Relaxed structures from a DFT study of N on O's site in amorphous In-Ga-Zn oxide (In:Ga:Zn = 3:1:1)

They can include metastable forms and reference structures, such as a clean host or a free molecule. Learned potentials proposed many of the starting structures, and made any amorphous part.

A periodic cell (Ga14In42NO97Zn14, charge +1), relaxed in r2SCAN:
168
Lattice="13.0672 0 0 0 13.0672 0 0 0 13.0672" pbc="T T T"
O 3.632 5.409 0.11
Ga 5.418 2.039 0.174
Ga 0.058 8.685 0.293
O 6.572 9.417 0.367
Ga 12.564 3.762 0.524
O 0.398 10.431 0.465
O 6.928 2.897 0.801
O 1.219 3.018 0.929
O 6.628 6.517 0.921
O 11.902 1.971 1.025
In 2.506 7.146 0.971
O 9.245 1.071 1.214
In 4.675 9.554 1.21
In 7.978 8.149 1.264
O 2.47 0.255 1.426
Zn 4.217 12.442 1.362
O 5.489 0.766 1.485
O 9.225 4.239 1.51
In 9.673 11.299 1.519
In 2.889 4.042 1.601
In 7.251 4.755 1.672
In 0.384 12.246 1.662
O 11.943 4.947 1.818
O 0.557 7.887 1.847
In 7.411 0.919 2.155
Ga 10.819 1.088 2.222
O 9.506 9.34 2.197
O 11.325 12.368 2.158
O 3.217 8.587 2.42
O 2.208 5.768 2.538
O 7.878 11.861 2.463
Ga 10.204 5.233 2.715
O 8.702 6.715 2.799
O 4.902 11.105 2.758
O 6.652 8.77 3.016
O 3.649 2.906 3.145
In 0.175 6.187 3.108
Zn 1.173 9.293 3.067
Ga 6.703 10.609 3.143
O 0.468 0.693 3.334
In 2.486 1.207 3.324
O 1.021 11.104 3.289
O 6.5 4.793 3.557
O 11.218 6.544 3.818
O 10.782 1.845 3.87
In 9.856 8.187 3.942
O 7.506 1.572 4.082
In 6.866 6.871 4.169
In 12.745 2.352 4.36
O 0.116 4.447 4.386
O 9.632 4.43 4.355
O 1.076 7.849 4.431
In 3.188 7.81 4.382
Zn 0.291 12.154 4.679
O 3.604 0.282 4.785
Zn 4.415 3.101 4.834
In 7.714 3.613 4.864
O 6.508 11.174 4.936
In 4.311 11.408 4.878
O 4.874 6.877 4.993
O 11.224 9.341 5.014
Zn 7.303 13.024 5.1
O 3.297 9.672 5.336
O 1.598 2.183 5.356
O 8.158 8.091 5.472
In 11.237 5.085 5.551
O 11.78 12.783 5.591
Zn 12.704 8.28 5.846
O 9.104 12.671 5.825
In 10.246 1.386 5.916
In 10.509 11.07 5.872
O 5.894 3.051 6.003
In 1.41 4.237 6.04
O 7.192 5.535 5.998
O 11.74 3.051 6.188
O 3.478 4.291 6.165
Zn 7.218 9.692 6.168
O 1.148 11.958 6.464
In 5.175 5.509 6.569
O 1.036 6.219 6.646
N 12.622 6.443 6.59
In 2.46 0.632 6.673
O 8.446 2.569 6.69
O 6.643 0.141 6.991
In 2.371 10.27 7.121
O 3.713 11.89 7.065
O 8.811 10.34 7.153
Ga 6.64 1.974 7.304
O 9.928 5.639 7.271
In 8.045 6.8 7.389
O 0.714 9.055 7.436
O 5.87 10.021 7.495
Zn 8.37 12.231 7.625
In 12.518 12.694 7.68
Zn 9.046 4.036 7.816
O 11.304 11.024 7.793
O 10.992 1.12 7.935
O 3.71 1.831 7.943
Zn 5.455 11.884 7.872
Zn 12.357 2.607 8.012
O 0.794 1.213 8.082
O 5.757 7.148 8.052
Ga 3.338 3.648 8.187
O 1.519 3.926 8.15
Zn 1.598 7.355 8.172
O 11.146 8.337 8.377
O 4.815 4.685 8.451
In 11.672 6.277 8.498
O 3.17 8.579 8.498
Ga 9.619 9.359 8.515
Ga 5.059 8.795 8.553
O 8.446 8.007 8.996
In 12.525 9.824 8.95
O 6.377 2.095 9.127
O 7.528 5.288 9.102
O 11.99 4.043 9.304
O 8.595 12.822 9.379
Zn 9.846 1.276 9.505
O 9.427 3.17 9.457
Ga 5.634 5.952 9.602
O 0.551 6.485 9.598
O 0.294 11.854 9.581
O 5.21 12.507 9.684
Zn 1.195 0.576 9.861
In 4.285 1.432 9.903
O 9.839 10.211 10.123
In 0.861 3.992 10.197
O 3.041 3.401 10.291
O 5.099 9.538 10.317
In 7.396 3.497 10.399
O 10.738 6.12 10.456
Ga 10.515 4.202 10.608
O 3.949 6.387 10.604
In 6.991 0.243 10.666
In 8.571 6.594 10.704
O 2.342 10.238 10.787
O 10.661 0.183 10.916
O 6.547 7.246 10.856
In 3.029 8.288 10.892
O 2.791 0.28 10.98
O 12.521 9.406 10.976
In 4.02 11.427 11.024
Ga 9.46 11.814 10.983
O 0.573 2.024 11.092
O 5.704 4.585 11.261
In 6.971 9.453 11.399
O 8.167 1.815 11.461
In 12.694 6.666 11.467
O 7.642 11.468 11.477
O 5.433 1.248 11.623
Ga 3.886 4.345 11.616
O 8.77 4.658 11.615
In 0.618 11.129 11.557
In 10.542 9.189 11.832
In 11.909 1.21 12.108
O 11.038 3.212 12.095
O 0.234 4.788 12.094
O 8.705 8.222 12.152
O 1.356 7.712 12.297
In 5.345 6.607 12.424
O 10.201 11.075 12.633
In 2.002 1.433 12.723
O 0.387 12.942 12.697
O 3.99 8.154 12.847
O 11.604 7.757 12.904
O 3.76 2.838 12.99
In 9.092 2.851 13.017
O 4.181 11.172 13.031

A periodic cell (Ga14In42NO97Zn14, charge +1), relaxed in HSE06:
168
Lattice="13.0672 0 0 0 13.0672 0 0 0 13.0672" pbc="T T T"
O 3.615 5.391 0.092
Ga 5.45 2.036 0.166
Ga 0.059 8.678 0.282
O 6.572 9.433 0.414
Ga 12.559 3.762 0.507
O 0.363 10.429 0.451
O 6.923 2.927 0.807
O 1.225 3.022 0.875
O 6.624 6.51 0.905
O 11.919 1.971 1.011
In 2.498 7.14 0.966
O 9.243 1.136 1.217
In 4.662 9.56 1.211
In 7.962 8.137 1.285
O 2.479 0.256 1.427
O 5.538 0.744 1.45
Zn 4.234 12.444 1.363
O 9.217 4.282 1.48
In 9.691 11.256 1.543
In 2.874 4.029 1.587
In 7.248 4.77 1.685
In 0.369 12.242 1.654
O 11.947 4.93 1.82
O 0.547 7.881 1.837
O 11.313 12.383 2.122
In 7.435 0.898 2.155
Ga 10.822 1.105 2.202
O 9.502 9.315 2.216
O 3.212 8.581 2.414
O 2.171 5.747 2.485
O 7.899 11.845 2.462
Ga 10.198 5.231 2.711
O 8.691 6.713 2.814
O 4.911 11.096 2.76
O 6.671 8.761 3.046
O 3.619 2.914 3.147
In 0.172 6.18 3.092
Zn 1.158 9.283 3.059
Ga 6.71 10.599 3.141
O 0.482 0.709 3.337
In 2.491 1.202 3.317
O 0.965 11.094 3.268
O 6.518 4.798 3.568
O 11.219 6.54 3.804
O 10.822 1.824 3.867
In 9.839 8.171 3.959
O 7.526 1.554 4.067
In 6.871 6.866 4.2
In 12.761 2.365 4.371
O 9.636 4.43 4.354
O 0.128 4.45 4.401
O 1.097 7.837 4.423
In 3.203 7.86 4.38
Zn 0.305 12.166 4.675
O 3.579 0.268 4.774
Zn 4.425 3.139 4.826
In 7.715 3.6 4.861
O 6.509 11.165 4.931
In 4.334 11.423 4.883
O 4.862 6.895 4.989
O 11.202 9.328 5.02
Zn 7.33 13.011 5.106
O 3.293 9.71 5.321
O 1.59 2.2 5.38
In 11.26 5.093 5.526
O 8.166 8.058 5.49
O 11.781 12.749 5.599
Zn 12.705 8.273 5.837
O 9.123 12.634 5.829
In 10.275 1.328 5.886
In 10.52 11.04 5.907
O 5.918 3.002 5.975
In 1.432 4.255 6.048
O 7.145 5.523 6.018
O 11.709 3.054 6.184
O 3.491 4.311 6.159
Zn 7.226 9.667 6.189
O 1.16 11.979 6.462
O 8.481 2.518 6.643
In 5.139 5.575 6.596
N 12.618 6.436 6.59
In 2.464 0.643 6.668
O 1.003 6.215 6.663
O 6.667 0.129 6.998
In 2.372 10.29 7.104
O 3.716 11.904 7.054
O 8.82 10.322 7.172
Ga 6.666 1.962 7.29
O 9.946 5.59 7.265
In 8.052 6.691 7.433
O 0.705 9.092 7.42
O 5.881 10.033 7.514
Zn 8.381 12.214 7.637
Zn 9.313 3.868 7.719
In 12.533 12.694 7.677
O 11.312 11.05 7.816
O 10.999 1.118 7.925
Zn 5.45 11.894 7.879
O 3.689 1.84 7.959
Zn 12.38 2.6 7.993
O 0.8 1.205 8.082
O 5.727 7.177 8.063
Ga 3.337 3.655 8.207
O 1.524 3.934 8.159
Zn 1.586 7.399 8.166
O 11.142 8.35 8.364
O 4.778 4.728 8.455
In 11.669 6.299 8.492
O 3.16 8.644 8.467
Ga 9.594 9.324 8.533
Ga 5.044 8.824 8.566
In 12.516 9.825 8.94
O 8.467 7.942 8.982
O 6.382 2.111 9.101
O 7.455 5.341 9.17
O 11.996 4.033 9.3
O 8.592 12.819 9.394
Zn 9.863 1.253 9.513
O 9.435 3.162 9.451
Ga 5.611 5.995 9.615
O 0.514 6.547 9.577
O 0.308 11.852 9.581
O 5.207 12.518 9.696
Zn 1.197 0.564 9.866
In 4.292 1.426 9.893
O 9.791 10.188 10.136
In 0.85 3.954 10.202
O 3.031 3.405 10.309
O 5.089 9.564 10.335
In 7.395 3.525 10.353
O 10.735 6.118 10.438
Ga 10.515 4.21 10.606
O 3.965 6.473 10.591
In 6.995 0.262 10.667
In 8.549 6.602 10.73
O 2.349 10.255 10.832
O 6.545 7.299 10.9
In 3.054 8.327 10.925
O 10.636 0.173 10.957
O 2.804 0.296 10.986
O 12.494 9.441 10.959
In 4.02 11.445 11.036
Ga 9.435 11.798 10.998
O 0.561 2.005 11.094
O 5.684 4.598 11.269
In 12.7 6.665 11.446
O 8.136 1.857 11.45
In 6.947 9.462 11.451
O 7.612 11.477 11.472
O 5.44 1.281 11.601
O 8.774 4.661 11.589
In 0.602 11.124 11.553
Ga 3.903 4.271 11.659
In 10.531 9.185 11.832
In 11.903 1.207 12.111
O 11.023 3.204 12.089
O 0.21 4.785 12.061
O 8.703 8.224 12.178
O 1.357 7.716 12.295
In 5.328 6.589 12.42
O 10.155 11.046 12.648
In 1.997 1.415 12.725
O 0.387 12.936 12.698
O 11.617 7.758 12.864
O 3.993 8.141 12.878
O 3.775 2.811 13.013
In 9.066 2.883 13
O 4.198 11.172 13.031

A periodic cell (Ga14In42NO97Zn14, net moment 1 μB), relaxed in r2SCAN:
168
Lattice="13.0672 0 0 0 13.0672 0 0 0 13.0672" pbc="T T T"
O 4.2 11.153 0.028
O 3.594 5.367 0.113
Ga 5.427 1.976 0.217
Ga 0.018 8.639 0.304
O 0.234 10.407 0.445
Ga 12.52 3.785 0.455
O 6.551 9.437 0.459
O 6.935 2.861 0.792
O 1.192 3.064 0.789
O 6.613 6.499 0.88
O 11.903 1.977 0.987
In 2.478 7.122 1.023
O 9.293 1.088 1.226
In 7.966 8.123 1.283
In 4.63 9.518 1.296
O 2.455 0.223 1.424
Zn 4.211 12.421 1.429
O 5.552 0.684 1.49
O 9.202 4.244 1.465
In 9.71 11.248 1.509
In 2.851 3.992 1.625
In 7.22 4.735 1.638
In 0.365 12.214 1.662
O 11.9 4.91 1.823
O 0.519 7.863 1.85
In 7.469 0.872 2.167
Ga 10.884 1.108 2.244
O 9.56 9.285 2.181
O 11.314 12.366 2.154
O 2.106 5.696 2.505
O 3.149 8.552 2.521
O 7.923 11.82 2.458
Ga 10.131 5.198 2.723
O 8.697 6.68 2.79
O 4.924 11.067 2.792
O 3.651 2.82 3.093
In 0.105 6.156 3.085
O 6.751 8.752 3.058
Zn 1.189 9.254 3.086
Ga 6.737 10.582 3.139
O 0.405 0.692 3.292
O 0.978 11.071 3.292
In 2.451 1.139 3.357
O 6.476 4.762 3.511
O 10.891 1.899 3.874
O 11.162 6.478 3.873
In 9.807 8.157 3.97
O 7.624 1.512 4.088
In 6.855 6.801 4.184
O 9.494 4.403 4.354
O 0.95 7.783 4.423
In 12.85 2.4 4.5
O 0.137 4.535 4.531
In 3.069 7.817 4.622
Zn 0.274 12.177 4.663
O 3.675 0.243 4.752
O 4.896 6.968 4.833
Zn 4.246 3.004 4.871
In 7.551 3.575 4.892
O 6.537 11.132 4.943
In 4.355 11.387 4.908
O 11.197 9.269 5.048
Zn 7.296 12.995 5.119
O 1.676 2.044 5.277
O 3.227 9.746 5.37
In 11.101 5.022 5.542
O 8.139 8 5.51
O 11.756 12.755 5.591
In 10.213 1.347 5.848
O 9.104 12.62 5.826
O 5.809 2.793 5.912
Zn 12.691 8.182 5.879
In 10.518 11.023 5.885
O 6.921 5.475 6.041
O 3.353 4.193 6.114
O 11.62 3.045 6.202
In 1.39 5.061 6.206
Zn 7.208 9.629 6.177
N 12.662 6.276 6.542
O 1.121 11.996 6.472
In 2.46 0.634 6.648
In 4.775 5.825 6.571
O 2.695 6.744 6.559
O 8.391 2.513 6.676
O 6.661 0.081 7.021
O 8.807 10.293 7.139
O 3.713 11.941 7.093
In 2.347 10.353 7.165
Ga 6.591 1.919 7.3
O 9.85 5.564 7.27
In 7.887 6.659 7.411
O 0.712 9.065 7.363
O 5.901 10.048 7.535
Zn 8.372 12.176 7.628
In 12.492 12.71 7.687
Zn 9.127 3.887 7.762
O 11.291 11.03 7.815
O 10.95 1.121 7.918
Zn 5.441 11.892 7.916
O 3.65 1.827 7.962
Zn 12.324 2.624 7.984
Ga 3.287 3.641 8.007
O 0.756 1.263 8.095
O 5.663 7.226 8.096
Zn 1.778 7.47 8.112
O 1.513 4.132 8.156
O 11.129 8.302 8.197
O 4.698 4.738 8.391
In 11.584 6.25 8.448
Ga 9.576 9.27 8.479
O 3.163 8.862 8.632
Ga 5.047 8.891 8.639
O 8.45 7.898 8.949
In 12.514 9.756 8.879
O 6.346 2.09 9.122
O 7.395 5.3 9.166
O 11.976 4.086 9.275
O 0.445 6.733 9.373
O 8.581 12.787 9.384
Zn 9.825 1.255 9.507
O 9.42 3.166 9.466
O 0.319 11.822 9.545
Ga 5.521 5.958 9.587
O 5.177 12.533 9.717
Zn 1.187 0.545 9.847
In 4.261 1.476 9.913
O 9.769 10.129 10.098
In 0.857 3.897 10.186
O 2.989 3.346 10.368
In 7.358 3.502 10.389
O 10.696 6.146 10.415
O 5.097 9.619 10.407
Ga 10.495 4.234 10.607
O 3.915 6.505 10.583
In 6.976 0.236 10.668
In 8.493 6.592 10.712
O 10.662 0.132 10.89
O 6.501 7.294 10.882
O 12.473 9.357 10.898
O 2.777 0.306 10.995
In 3.035 8.378 10.958
O 2.316 10.3 10.957
Ga 9.442 11.766 10.951
O 0.509 1.972 11.069
In 3.997 11.486 11.103
O 5.625 4.576 11.256
In 12.73 6.736 11.328
O 8.175 1.811 11.429
In 6.932 9.469 11.495
In 0.509 11.108 11.544
O 7.636 11.476 11.507
O 5.437 1.277 11.624
O 8.746 4.655 11.603
Ga 3.86 4.207 11.713
In 10.512 9.143 11.819
O 0.18 4.833 11.981
In 11.866 1.181 12.109
O 11.03 3.225 12.079
O 8.672 8.212 12.182
O 1.345 7.714 12.298
In 5.283 6.577 12.407
O 10.203 11.038 12.602
In 1.963 1.401 12.726
O 0.357 12.917 12.697
O 11.599 7.702 12.839
O 3.965 8.132 12.929
In 9.082 2.831 13.007
O 3.766 2.767 13.061

A periodic cell (Ga14In42NO97Zn14, net moment 1 μB), relaxed in HSE06:
168
Lattice="13.0672 0 0 0 13.0672 0 0 0 13.0672" pbc="T T T"
O 3.774 2.758 0.007
O 4.21 11.156 0.024
O 3.589 5.361 0.105
Ga 5.449 1.989 0.201
Ga 0.025 8.636 0.282
Ga 12.515 3.787 0.447
O 0.226 10.403 0.433
O 6.545 9.433 0.492
O 6.926 2.898 0.792
O 1.194 3.066 0.756
O 6.612 6.494 0.869
O 11.911 1.982 0.982
In 2.471 7.117 1.017
O 9.284 1.151 1.239
In 7.955 8.113 1.302
In 4.613 9.526 1.288
O 2.465 0.232 1.428
O 5.593 0.673 1.442
O 9.196 4.29 1.433
Zn 4.226 12.429 1.423
In 9.725 11.209 1.536
In 2.838 3.986 1.609
In 7.22 4.75 1.649
In 0.353 12.211 1.658
O 11.902 4.908 1.823
O 0.513 7.851 1.829
O 11.3 12.379 2.119
In 7.481 0.85 2.163
Ga 10.881 1.12 2.232
O 9.552 9.265 2.204
O 2.079 5.682 2.466
O 3.145 8.546 2.514
O 7.936 11.805 2.455
Ga 10.125 5.205 2.716
O 8.696 6.68 2.805
O 4.931 11.056 2.785
O 3.616 2.834 3.099
In 0.102 6.151 3.078
O 6.771 8.742 3.083
Zn 1.19 9.244 3.061
Ga 6.74 10.57 3.136
O 0.413 0.694 3.287
O 0.931 11.058 3.272
In 2.447 1.141 3.357
O 6.504 4.768 3.523
O 10.917 1.866 3.884
O 11.165 6.473 3.88
In 9.793 8.144 3.988
O 7.605 1.497 4.071
In 6.851 6.8 4.213
O 9.508 4.388 4.339
O 0.962 7.775 4.408
In 12.856 2.403 4.502
O 0.134 4.533 4.545
In 3.073 7.831 4.621
O 3.649 0.214 4.733
Zn 0.284 12.181 4.659
O 4.882 6.957 4.832
Zn 4.263 3.049 4.86
In 7.566 3.561 4.882
O 6.53 11.125 4.937
In 4.363 11.385 4.896
O 11.175 9.264 5.058
Zn 7.316 12.984 5.127
O 1.663 2.022 5.278
O 3.236 9.754 5.362
In 11.112 5.011 5.521
O 8.14 7.984 5.522
O 11.759 12.722 5.604
In 10.244 1.301 5.843
O 9.119 12.597 5.835
O 5.829 2.784 5.897
Zn 12.706 8.199 5.864
In 10.524 11.001 5.922
O 3.347 4.21 6.113
O 6.902 5.477 6.051
O 11.604 3.041 6.203
In 1.391 5.078 6.214
Zn 7.211 9.621 6.197
N 12.671 6.283 6.543
O 1.134 12.001 6.47
In 2.467 0.63 6.639
O 8.417 2.487 6.64
In 4.761 5.856 6.589
O 2.685 6.757 6.556
O 6.676 0.081 7.027
In 2.356 10.361 7.148
O 3.717 11.945 7.076
O 8.814 10.284 7.161
Ga 6.617 1.919 7.287
O 9.871 5.526 7.257
In 7.896 6.592 7.433
O 0.712 9.094 7.36
O 5.913 10.056 7.562
Zn 8.377 12.169 7.644
Zn 9.293 3.781 7.714
In 12.511 12.702 7.687
O 11.306 11.041 7.836
O 10.966 1.112 7.917
Zn 5.434 11.904 7.92
O 3.627 1.834 7.969
Zn 12.354 2.615 7.973
Ga 3.278 3.647 7.993
O 0.765 1.247 8.092
O 5.647 7.242 8.108
Zn 1.782 7.504 8.116
O 1.506 4.133 8.156
O 11.122 8.312 8.206
O 4.659 4.768 8.393
In 11.568 6.264 8.445
Ga 9.559 9.248 8.5
O 3.162 8.903 8.626
Ga 5.045 8.906 8.658
O 8.471 7.845 8.939
In 12.511 9.749 8.878
O 6.346 2.111 9.098
O 7.35 5.325 9.199
O 11.984 4.075 9.272
O 0.414 6.774 9.355
O 8.575 12.789 9.402
Zn 9.844 1.232 9.517
O 9.428 3.152 9.466
Ga 5.503 5.976 9.592
O 0.327 11.827 9.553
O 5.171 12.549 9.727
Zn 1.19 0.54 9.855
In 4.26 1.484 9.904
O 9.727 10.117 10.114
In 0.851 3.871 10.189
O 2.976 3.349 10.385
In 7.358 3.516 10.361
O 10.697 6.137 10.404
O 5.095 9.635 10.426
Ga 10.496 4.233 10.604
O 3.925 6.561 10.581
In 6.973 0.254 10.672
In 8.478 6.598 10.73
O 10.632 0.131 10.944
O 6.505 7.327 10.912
O 12.453 9.401 10.892
O 2.788 0.323 11.003
In 3.054 8.407 10.982
O 2.326 10.313 10.984
Ga 9.416 11.756 10.975
O 0.498 1.96 11.072
In 3.999 11.5 11.108
O 5.609 4.591 11.251
In 12.738 6.723 11.311
O 8.143 1.843 11.433
In 6.918 9.476 11.535
In 0.511 11.11 11.542
O 7.605 11.485 11.504
O 5.442 1.32 11.598
O 8.747 4.66 11.575
Ga 3.867 4.18 11.73
In 10.504 9.142 11.817
O 0.168 4.826 11.959
In 11.867 1.182 12.118
O 11.018 3.221 12.079
O 8.672 8.212 12.201
O 1.348 7.714 12.285
In 5.278 6.572 12.404
O 10.152 11.008 12.622
In 1.962 1.392 12.731
O 0.359 12.915 12.701
O 11.615 7.706 12.797
O 3.963 8.121 12.947
In 9.061 2.86 12.997

A periodic cell (Ga14In42NO97Zn14, charge -1), relaxed in r2SCAN:
168
Lattice="13.0672 0 0 0 13.0672 0 0 0 13.0672" pbc="T T T"
O 3.774 2.773 0.017
O 4.2 11.162 0.024
O 3.588 5.375 0.113
Ga 5.439 1.987 0.209
Ga 0.015 8.654 0.313
Ga 12.536 3.772 0.46
O 6.561 9.456 0.458
O 0.238 10.42 0.454
O 6.939 2.874 0.801
O 1.205 3.053 0.819
O 6.59 6.503 0.884
O 11.912 1.969 0.975
In 2.483 7.143 1.023
O 9.293 1.098 1.215
In 7.953 8.123 1.287
In 4.636 9.525 1.29
O 2.464 0.227 1.426
Zn 4.216 12.427 1.429
O 5.573 0.675 1.46
O 9.203 4.255 1.463
In 9.704 11.244 1.52
In 2.855 4.005 1.643
In 7.224 4.752 1.649
In 0.371 12.222 1.664
O 11.906 4.899 1.8
O 0.515 7.865 1.854
O 11.313 12.361 2.147
In 7.474 0.885 2.165
Ga 10.885 1.103 2.228
O 9.545 9.287 2.193
O 2.139 5.725 2.509
O 3.15 8.572 2.515
O 7.925 11.83 2.47
Ga 10.146 5.199 2.717
O 8.656 6.677 2.793
O 4.929 11.075 2.788
O 3.666 2.813 3.092
In 0.114 6.138 3.074
O 6.726 8.756 3.052
Zn 1.167 9.249 3.103
Ga 6.738 10.584 3.141
O 0.408 0.684 3.278
O 0.979 11.069 3.291
In 2.459 1.135 3.367
O 6.472 4.745 3.518
O 11.157 6.498 3.778
O 10.892 1.884 3.859
In 9.806 8.147 3.97
O 7.622 1.513 4.088
In 6.849 6.8 4.191
O 9.521 4.423 4.365
O 0.219 4.474 4.426
O 0.946 7.774 4.426
In 12.861 2.412 4.464
In 3.055 7.803 4.608
O 3.689 0.216 4.745
Zn 0.282 12.178 4.662
O 4.884 6.962 4.817
Zn 4.267 3.043 4.86
In 7.574 3.585 4.901
O 6.544 11.124 4.948
In 4.36 11.365 4.909
O 11.193 9.245 5.072
Zn 7.308 12.989 5.117
O 1.672 1.985 5.274
O 3.23 9.729 5.37
In 11.143 5.078 5.542
O 8.139 7.995 5.506
O 11.759 12.734 5.589
In 10.242 1.331 5.833
O 9.113 12.608 5.827
O 5.819 2.801 5.913
Zn 12.676 8.1 5.906
In 10.523 11.002 5.902
O 6.898 5.478 6.037
O 3.318 4.215 6.074
O 11.629 3.044 6.179
In 1.313 5.109 6.189
Zn 7.213 9.613 6.188
O 1.12 11.968 6.472
In 2.471 0.604 6.643
In 4.748 5.844 6.572
N 12.593 6.233 6.565
O 2.681 6.756 6.567
O 8.409 2.486 6.659
O 6.664 0.078 7.017
O 3.71 11.917 7.096
In 2.342 10.321 7.164
O 8.806 10.287 7.154
Ga 6.605 1.917 7.293
O 9.821 5.554 7.299
In 7.905 6.605 7.424
O 0.704 9.044 7.394
O 5.899 10.043 7.534
Zn 8.379 12.173 7.629
Zn 9.274 3.813 7.709
In 12.501 12.715 7.683
O 11.278 11.056 7.84
O 10.972 1.137 7.912
O 3.654 1.828 7.942
Zn 12.388 2.643 7.948
Ga 3.26 3.635 7.929
Zn 5.441 11.889 7.915
O 0.781 1.245 8.086
O 1.485 4.09 8.125
O 5.642 7.224 8.097
Zn 1.76 7.44 8.143
O 11.121 8.322 8.3
O 4.654 4.736 8.38
In 11.671 6.261 8.439
Ga 9.557 9.261 8.506
O 3.162 8.855 8.646
Ga 5.048 8.891 8.649
O 8.416 7.894 8.946
In 12.514 9.781 8.891
O 6.348 2.094 9.111
O 7.344 5.319 9.192
O 11.988 4.048 9.29
O 8.576 12.799 9.381
Zn 9.843 1.25 9.494
O 9.413 3.157 9.459
O 0.55 6.668 9.494
Ga 5.499 5.952 9.578
O 0.321 11.84 9.553
O 5.167 12.552 9.706
Zn 1.191 0.564 9.852
In 4.246 1.501 9.902
O 9.691 10.133 10.126
In 0.87 3.943 10.182
O 2.975 3.346 10.397
In 7.362 3.513 10.37
O 10.718 6.138 10.407
O 5.108 9.643 10.402
Ga 10.506 4.23 10.587
O 3.918 6.513 10.582
In 6.963 0.261 10.652
In 8.493 6.598 10.706
O 10.654 0.131 10.895
O 6.505 7.325 10.896
In 3.002 8.369 10.949
O 12.458 9.404 10.917
O 2.781 0.312 10.997
O 2.315 10.305 10.958
Ga 9.416 11.781 10.97
O 0.521 1.991 11.072
In 4.003 11.488 11.096
O 5.619 4.576 11.263
O 8.157 1.826 11.433
In 12.718 6.714 11.37
In 6.942 9.478 11.492
O 7.61 11.509 11.52
O 5.429 1.31 11.607
O 8.751 4.663 11.59
In 0.517 11.125 11.552
Ga 3.861 4.201 11.731
In 10.507 9.152 11.816
O 0.187 4.816 12.015
In 11.874 1.193 12.089
O 11.018 3.217 12.068
O 8.679 8.206 12.196
O 1.339 7.73 12.317
In 5.277 6.584 12.395
O 10.18 11.043 12.611
In 1.972 1.413 12.729
O 0.362 12.929 12.698
O 11.593 7.72 12.852
O 3.965 8.146 12.915
In 9.079 2.847 12.998
